Relaxed structures from a DFT study of a free-standing (-101) film of 8 cation layers cut from monoclinic (P21/c) HfO2; with 3 × (O replaced by 2 F) on each face per 35 Å² cell

They can include metastable forms, forms that only their symmetry keeps from distorting, and reference structures, such as a clean host or a free molecule. Many lattices were held, and may come from another functional. Learned potentials proposed many of the starting structures, and made any amorphous part.

A film (12 F, 16 Hf and 26 O atoms), relaxed in r2SCAN+rVV10:
54
Lattice="5.1829 0 0 0 6.6928 0 0 0 32.8" pbc="T T F"
F 0.704 2.433 7.018
F 3.433 2.83 8.202
Hf 1.586 2.736 8.65
F 1.856 4.837 8.596
O 1.615 0.906 9.503
F 4.139 0.861 9.545
F 4.582 5.122 9.543
Hf 2.798 6.031 9.947
O 0.562 3.013 10.403
F 2.984 4.025 10.918
Hf 0.243 1.101 11.205
O 1.244 5.84 11.37
Hf 4.936 4.324 11.701
O 3.897 6.312 11.714
O 4.373 2.376 12.42
O 1.762 1.314 12.523
Hf 2.347 6.06 13.234
O 1.268 4.099 13.278
O 3.796 4.553 13.595
Hf 2.779 2.608 13.704
O 3.351 0.67 14.428
O 0.755 6.279 14.48
Hf 0.168 4.334 15.141
O 1.216 2.376 15.267
O 3.898 2.84 15.558
Hf 4.936 0.878 15.704
O 1.751 4.555 16.424
O 4.343 5.62 16.378
Hf 2.345 2.604 17.096
O 1.307 0.642 17.242
O 3.807 1.106 17.534
Hf 2.759 5.842 17.659
O 3.346 3.896 18.319
O 0.759 2.812 18.371
Hf 0.188 0.874 19.096
O 1.204 5.622 19.205
O 3.859 6.076 19.522
Hf 4.938 4.114 19.566
O 4.354 2.168 20.279
O 1.782 1.106 20.38
O 1.305 3.863 21.086
Hf 2.345 5.851 21.099
O 3.835 4.334 21.43
Hf 2.834 2.381 21.596
F 0.391 6.149 21.879
O 3.153 0.469 22.397
Hf 0.206 4.145 22.853
F 1.549 2.623 23.256
O 4.208 2.576 23.296
F 1.989 5.054 23.258
Hf 4.176 0.747 24.15
F 4.444 5.338 24.203
F 0.841 0.648 24.594
F 3.298 1.064 25.782

A film (12 F, 16 Hf and 26 O atoms), relaxed in r2SCAN+rVV10:
54
Lattice="5.1829 0 0 0 6.6928 0 0 0 32.5" pbc="T T F"
F 0.711 2.428 6.987
F 3.439 2.816 8.164
Hf 1.594 2.724 8.62
F 1.874 4.825 8.582
O 1.626 0.895 9.476
F 4.15 0.863 9.533
F 4.599 5.12 9.518
Hf 2.815 6.024 9.927
O 0.581 3.006 10.38
F 3.006 4.019 10.902
Hf 0.263 1.095 11.185
O 1.265 5.835 11.351
Hf 4.958 4.318 11.682
O 3.918 6.305 11.695
O 4.398 2.37 12.404
O 1.786 1.309 12.5
Hf 2.37 6.055 13.215
O 1.291 4.093 13.259
O 3.818 4.547 13.576
Hf 2.801 2.603 13.685
O 3.372 0.664 14.411
O 0.776 6.274 14.459
Hf 0.19 4.329 15.121
O 1.239 2.371 15.248
O 3.921 2.835 15.538
Hf 4.959 0.873 15.685
O 1.776 4.551 16.403
O 4.367 5.615 16.359
Hf 2.369 2.6 17.077
O 1.328 0.638 17.224
O 3.828 1.103 17.513
Hf 2.782 5.837 17.638
O 3.37 3.891 18.303
O 0.783 2.807 18.355
Hf 0.209 0.871 19.079
O 1.232 5.612 19.185
Hf 4.966 4.111 19.548
O 3.889 6.073 19.497
O 1.801 1.093 20.35
O 4.371 2.166 20.269
O 1.323 3.862 21.086
Hf 2.382 5.848 21.072
O 3.871 4.342 21.406
Hf 2.834 2.384 21.574
F 0.478 6.123 21.904
O 3.22 0.459 22.351
Hf 0.195 4.117 22.854
F 1.319 2.369 23.111
O 4.019 2.668 23.338
F 2.038 4.883 23.293
Hf 4.05 0.822 24.224
F 4.716 5.523 24.214
F 2.531 0.6 25.283
F 0.112 1.457 25.513

A film (12 F, 16 Hf and 26 O atoms), relaxed in r2SCAN+rVV10:
54
Lattice="5.1829 0 0 0 6.6928 0 0 0 32.2" pbc="T T F"
F 2.725 2.007 6.987
F 5.141 2.865 7.185
Hf 1.467 2.646 8.26
F 2.128 4.64 8.26
O 1.435 0.799 9.144
F 4.636 5.273 9.188
F 3.92 1.093 9.364
Hf 2.792 6.041 9.623
O 0.634 3.007 10.129
F 3.074 4.034 10.569
Hf 0.247 1.08 10.905
O 1.285 5.815 11.073
Hf 4.976 4.31 11.407
O 3.918 6.296 11.392
O 4.395 2.373 12.126
O 1.78 1.298 12.213
Hf 2.379 6.046 12.931
O 1.303 4.084 12.983
O 3.828 4.546 13.294
Hf 2.806 2.593 13.4
O 3.384 0.658 14.119
O 0.787 6.264 14.18
Hf 0.196 4.318 14.841
O 1.242 2.359 14.969
O 3.924 2.826 15.256
Hf 4.964 0.863 15.403
O 1.775 4.539 16.129
O 4.367 5.606 16.072
Hf 2.374 2.589 16.797
O 1.334 0.626 16.944
O 3.835 1.092 17.232
Hf 2.788 5.826 17.359
O 3.38 3.88 18.019
O 0.793 2.793 18.08
Hf 0.216 0.858 18.8
O 1.238 5.599 18.906
O 3.895 6.061 19.217
Hf 4.972 4.098 19.268
O 4.375 2.154 19.988
O 1.805 1.08 20.074
O 1.33 3.849 20.807
Hf 2.388 5.835 20.793
O 3.878 4.329 21.126
Hf 2.841 2.372 21.295
F 0.484 6.111 21.627
O 3.228 0.446 22.071
Hf 0.203 4.104 22.575
F 1.331 2.361 22.837
F 2.047 4.874 23.011
O 4.028 2.654 23.056
Hf 4.06 0.807 23.94
F 4.724 5.508 23.938
F 2.55 0.586 25.012
F 0.135 1.449 25.213
